Relaxed surfaces of HfBOs3 (Pm-3m)

Miller indices refer to the conventional cell with roughly a = 4.1 Å. A slab's termination, or an adsorbate's site, needn't be the most stable one. Unless it was free, the lattice is the bulk crystal's, which may come from another functional.

A (100) slab (4 B, 4 Hf and 12 Os atoms), relaxed in PBEsol with the first 10 atoms held:
20
Lattice="4.1007 0 0 0 4.1007 0 0 0 29.3526" pbc="T T F"
Hf 0 0 11.601
Os 2.05 2.05 11.601
Os 2.05 0 13.651
Os 0 2.05 13.651
B 2.05 2.05 13.651
Hf 0 0 15.701
Os 2.05 2.05 15.701
Os 2.05 0 17.752
Os 0 2.05 17.752
B 2.05 2.05 17.752
Os 2.05 2.05 7.536
Hf 0 0 7.67
Os 2.05 0 9.537
Os 0 2.05 9.537
B 2.05 2.05 9.529
Hf 0 0 19.802
Os 2.05 2.05 19.82
Os 2.05 0 21.685
Os 0 2.05 21.685
B 2.05 2.05 22.089

A (111) slab (12 B, 12 Hf and 36 Os atoms), relaxed in PBEsol:
60
Lattice="5.7993 0 0 0 10.0447 0 0 0 29.2054" pbc="T T F"
B 0 0.012 7.466
Os 1.376 0.811 8.74
Os 4.424 0.811 8.74
Os 0 8.461 8.738
Hf 0 3.377 8.825
Os 2.9 3.507 8.804
Os 1.677 5.836 8.827
Os 4.122 5.836 8.827
Hf 2.9 8.446 8.795
B 0 6.632 9.685
B 2.9 1.72 9.764
Hf 0 0.005 11.024
Os 2.9 0.027 11.017
Os 1.463 2.525 11.035
Os 4.336 2.525 11.035
Os 1.423 7.515 11.012
Os 4.376 7.515 11.012
Os 0 5.039 11.055
Hf 2.9 5.011 11.155
B 0 3.354 12.231
B 2.9 8.358 12.178
Os 0 1.683 13.42
Hf 2.9 1.675 13.426
Hf 0 6.697 13.435
Os 2.9 6.718 13.438
Os 1.47 9.2 13.408
Os 4.329 9.2 13.408
Os 1.439 4.179 13.452
Os 4.36 4.179 13.452
B 2.9 5.038 14.627
B 0 10.029 14.579
Os 1.461 0.843 15.753
Os 4.339 0.843 15.753
Hf 0 3.348 15.779
Os 2.9 3.339 15.785
Os 1.429 5.867 15.797
Os 4.37 5.867 15.797
Os 0 8.349 15.768
Hf 2.9 8.37 15.771
B 2.9 1.668 16.974
B 0 6.709 17.027
Hf 0 0.011 18.051
Os 1.437 2.497 18.171
Os 4.363 2.497 18.171
Os 0 4.995 18.189
Hf 2.9 5.017 18.182
Os 1.476 7.553 18.194
Os 4.323 7.553 18.194
Os 2.9 10.028 18.15
B 0 3.302 19.442
B 2.9 8.435 19.521
Os 0 1.515 20.401
Hf 2.9 1.646 20.38
Hf 0 6.621 20.41
Os 1.223 9.231 20.379
Os 4.577 9.231 20.379
Os 1.524 4.211 20.466
Os 4.275 4.211 20.466
Os 2.9 6.606 20.468
B 2.9 5.011 21.739

A (110) slab (10 B, 10 Hf and 30 Os atoms), relaxed in PBEsol:
50
Lattice="5.7993 0 0 0 8.2015 0 0 0 29.4983" pbc="T T F"
Os 1.207 6.151 7.714
Os 4.592 6.151 7.714
B 2.9 2.05 8.712
B 2.9 6.151 8.829
Os 2.9 0.024 9.15
Hf 0 4.139 9.104
Os 2.9 4.076 9.15
Hf 0 8.163 9.104
Os 1.477 2.05 10.314
Os 4.323 2.05 10.314
Os 1.465 6.151 10.388
Os 4.334 6.151 10.388
B 0 2.05 11.765
Os 0 0.001 11.884
Os 0 4.1 11.884
Hf 2.9 4.103 11.903
B 0 6.151 11.851
Hf 2.9 8.199 11.903
Os 1.444 2.05 13.264
Os 4.355 2.05 13.264
Os 1.442 6.151 13.322
Os 4.357 6.151 13.322
Hf 0 0 14.749
Os 2.9 0 14.749
B 2.9 2.05 14.72
Hf 0 4.101 14.749
Os 2.9 4.101 14.749
B 2.9 6.151 14.778
Os 1.442 2.05 16.177
Os 4.357 2.05 16.177
Os 1.444 6.151 16.234
Os 4.355 6.151 16.234
Hf 2.9 0.002 17.596
B 0 2.05 17.647
Os 0 4.102 17.614
Hf 2.9 4.098 17.596
Os 0 8.2 17.614
B 0 6.151 17.733
Os 1.465 2.05 19.11
Os 4.334 2.05 19.11
Os 1.477 6.151 19.184
Os 4.323 6.151 19.184
Os 2.9 4.125 20.348
Os 2.9 8.177 20.348
Hf 0 0.038 20.394
Hf 0 4.062 20.394
B 2.9 2.05 20.669
B 2.9 6.151 20.786
Os 1.207 2.05 21.784
Os 4.592 2.05 21.784

A (211) slab (7 B, 7 Hf and 21 Os atoms), relaxed in PBEsol with the first 12 atoms held:
35
Lattice="5.7993 0 0 0 7.1027 0 0 0 26.7188" pbc="T T F"
Os 1.45 4.735 11.685
Os 4.349 4.735 11.685
Os 0 0 12.522
Hf 2.9 0 12.522
B 2.9 3.551 12.522
Os 1.45 2.368 13.359
Os 4.349 2.368 13.359
B 0 1.184 14.196
Hf 0 4.735 14.196
Os 2.9 4.735 14.196
Os 1.45 0 15.034
Os 4.349 0 15.034
Os 2.9 6.977 7.629
Hf 0 0.087 7.797
Os 1.305 2.444 8.489
Os 4.495 2.444 8.489
B 2.9 1.293 8.988
Os 0 4.655 9.151
Hf 2.9 4.743 9.24
Os 1.491 0.032 10.041
Os 4.309 0.032 10.041
Os 2.9 2.363 10.834
B 0 5.916 10.783
Hf 0 2.365 10.896
Os 0 2.368 15.848
Hf 2.9 2.369 15.753
B 2.9 5.896 15.991
Os 1.419 4.644 16.736
Os 4.381 4.644 16.736
Hf 0 7.064 17.353
Os 2.9 0.299 17.479
Os 1.251 2.488 18.204
Os 4.548 2.488 18.204
B 0 4.261 18.176
B 2.9 1.612 19.024

A (221) slab (8 B, 8 Hf and 24 Os atoms), relaxed in PBEsol with the first 15 atoms held:
40
Lattice="5.7993 0 0 2.8997 8.699 0 0 0 25.2518" pbc="T T F"
Os 2.9 1.933 10.917
Hf 5.799 1.933 10.917
B 2.9 3.866 11.601
Os 4.349 8.216 11.601
Os 7.249 8.216 11.601
Os 2.9 5.799 12.284
Hf 5.799 5.799 12.284
Os 1.45 3.383 12.968
Os 4.349 3.383 12.968
B 2.9 7.732 12.968
Hf 2.9 0.967 13.651
Os 5.799 0.967 13.651
B 5.799 2.9 14.335
Os 4.349 7.249 14.335
Os 7.249 7.249 14.335
B 5.799 0.976 7.481
Os 4.114 5.222 7.675
Os 7.485 5.222 7.675
Os 5.799 2.836 8.306
Hf 2.9 2.875 8.334
B 5.799 4.875 8.736
Os 1.379 0.551 8.918
Os 4.42 0.551 8.918
Os 5.799 6.743 9.591
Hf 2.9 6.779 9.614
Os 4.373 4.359 10.225
Os 7.226 4.359 10.225
B 5.799 8.691 10.195
Hf 2.9 4.829 14.924
Os 5.799 4.87 14.998
Os 1.443 2.408 15.766
Os 4.356 2.408 15.766
B 5.799 6.826 15.83
Hf 2.9 8.676 16.246
Os 2.9 0.134 16.253
Os 4.208 6.199 16.929
Os 7.39 6.199 16.929
B 2.9 1.967 17.257
Os 2.9 4.026 17.457
Hf 5.799 4.033 17.54

A (310) slab (16 B, 16 Hf and 48 Os atoms), relaxed in PBEsol:
80
Lattice="8.2015 0 0 0 12.9677 0 0 0 25.3741" pbc="T T F"
Os 2.05 9.821 7.557
B 6.151 2.485 7.946
Os 6.151 4.589 7.873
B 2.05 2.588 8.086
Os 4.103 2.575 8.398
Os 8.199 2.575 8.398
Hf 4.339 9.065 8.419
Hf 7.963 9.065 8.419
Os 6.151 6.92 8.774
Os 2.05 7.487 8.795
B 2.05 11.548 8.792
Os 2.05 0.681 8.983
Os 6.151 0.691 8.963
B 6.151 11.551 8.956
Os 0.004 11.69 9.448
Os 4.097 11.69 9.448
Hf 0.042 5.187 9.549
Hf 4.059 5.187 9.549
Os 2.05 3.24 10.121
Os 6.151 3.311 10.136
Os 2.05 9.854 10.149
Os 6.151 9.842 10.216
B 6.151 7.801 10.632
Hf 4.125 1.292 10.764
Hf 8.177 1.292 10.764
B 2.05 7.829 10.76
Os 4.11 7.775 10.766
Os 8.193 7.775 10.766
Os 2.05 12.319 11.31
Os 6.151 12.326 11.311
Os 2.05 5.858 11.366
Os 6.151 5.861 11.405
Hf 0.016 10.412 12.017
Hf 4.085 10.412 12.017
Os 0.001 3.913 12.058
B 2.05 3.929 12.112
Os 4.1 3.913 12.058
B 6.151 3.919 12.12
Os 2.05 1.944 12.651
Os 6.151 1.947 12.723
Os 6.151 8.404 12.664
Os 2.05 8.454 12.711
Os -0.001 12.945 13.316
B 2.05 12.939 13.254
Os 4.102 12.945 13.316
B 6.151 12.928 13.262
Hf 4.116 6.446 13.357
Hf 8.186 6.446 13.357
Os 2.05 10.997 13.97
Os 6.151 11 14.008
Os 2.05 4.532 14.063
Os 6.151 4.539 14.064
Hf 0.024 2.598 14.61
Hf 4.077 2.598 14.61
B 6.151 9.029 14.614
Os 0.009 9.082 14.608
Os 4.092 9.082 14.608
B 2.05 9.056 14.742
Os 2.05 0.58 15.238
Os 2.05 7.016 15.158
Os 6.151 7.004 15.226
Os 6.151 0.65 15.253
Hf 4.143 11.671 15.826
Hf 8.16 11.671 15.826
Os 4.105 5.168 15.926
Os 8.197 5.168 15.926
Os 2.05 3.199 16.412
Os 6.151 3.21 16.391
B 2.05 5.307 16.418
B 6.151 5.31 16.582
Os 6.151 9.371 16.579
Os 2.05 9.938 16.6
Os 0.002 1.316 16.976
Os 4.098 1.316 16.976
Hf 0.238 7.793 16.955
Hf 3.862 7.793 16.955
B 6.151 1.302 17.288
B 2.05 1.405 17.428
Os 2.05 12.269 17.501
Os 6.151 7.037 17.818

A (100) slab (16 B, 16 Hf and 48 Os atoms), relaxed in PBEsol:
80
Lattice="5.7993 0 0 0 11.5986 0 0 0 31.403" pbc="T T F"
Os 2.9 0.405 7.523
Os 0 2.494 7.523
Hf 2.9 2.972 7.879
Hf 0 11.526 7.879
B 2.9 5.854 9.166
B 0 8.644 9.166
B 0 2.997 9.446
B 2.9 11.502 9.446
Os 1.45 1.45 9.638
Os 4.349 1.45 9.638
Os 1.467 4.416 9.694
Os 4.333 4.416 9.694
Os 1.45 7.249 9.708
Os 4.349 7.249 9.708
Os 1.433 10.082 9.694
Os 4.366 10.082 9.694
Os 2.9 0.007 11.597
Os 0 2.893 11.597
Hf 2.9 2.934 11.642
Os 2.9 5.814 11.568
Os 0 8.684 11.568
Hf 0 11.564 11.642
Hf 0 5.813 11.652
Hf 2.9 8.686 11.652
B 2.9 0.001 13.647
B 0 2.899 13.647
B 2.9 5.797 13.604
B 0 8.701 13.604
Os 1.45 1.45 13.669
Os 4.349 1.45 13.669
Os 1.454 4.345 13.683
Os 4.345 4.345 13.683
Os 1.45 7.249 13.691
Os 4.349 7.249 13.691
Os 1.446 10.153 13.683
Os 4.354 10.153 13.683
Hf 0 0.002 15.699
Os 2.9 0 15.715
Os 0 2.9 15.715
Hf 2.9 2.897 15.699
Hf 0 5.802 15.704
Os 2.9 5.799 15.688
Os 0 8.699 15.688
Hf 2.9 8.697 15.704
Os 1.45 1.45 17.712
Os 4.349 1.45 17.712
Os 1.446 4.354 17.72
Os 4.354 4.354 17.72
Os 1.45 7.249 17.734
Os 4.349 7.249 17.734
Os 1.454 10.145 17.72
Os 4.345 10.145 17.72
B 0 2.902 17.799
B 2.9 5.8 17.756
B 0 8.698 17.756
B 2.9 11.596 17.799
Hf 0 0.013 19.751
Os 2.9 0.015 19.835
Os 0 2.885 19.835
Hf 2.9 2.886 19.751
Hf 0 5.765 19.761
Os 2.9 5.806 19.806
Os 0 8.692 19.806
Hf 2.9 8.733 19.761
Os 1.45 1.45 21.695
Os 4.349 1.45 21.695
Os 1.433 4.283 21.709
Os 4.366 4.283 21.709
Os 1.467 10.216 21.709
Os 4.333 10.216 21.709
Os 1.45 7.249 21.765
Os 4.349 7.249 21.765
B 2.9 5.702 21.957
B 0 8.796 21.957
B 2.9 0.055 22.237
B 0 2.845 22.237
Hf 0 5.727 23.524
Hf 2.9 8.771 23.524
Os 2.9 6.205 23.88
Os 0 8.294 23.88
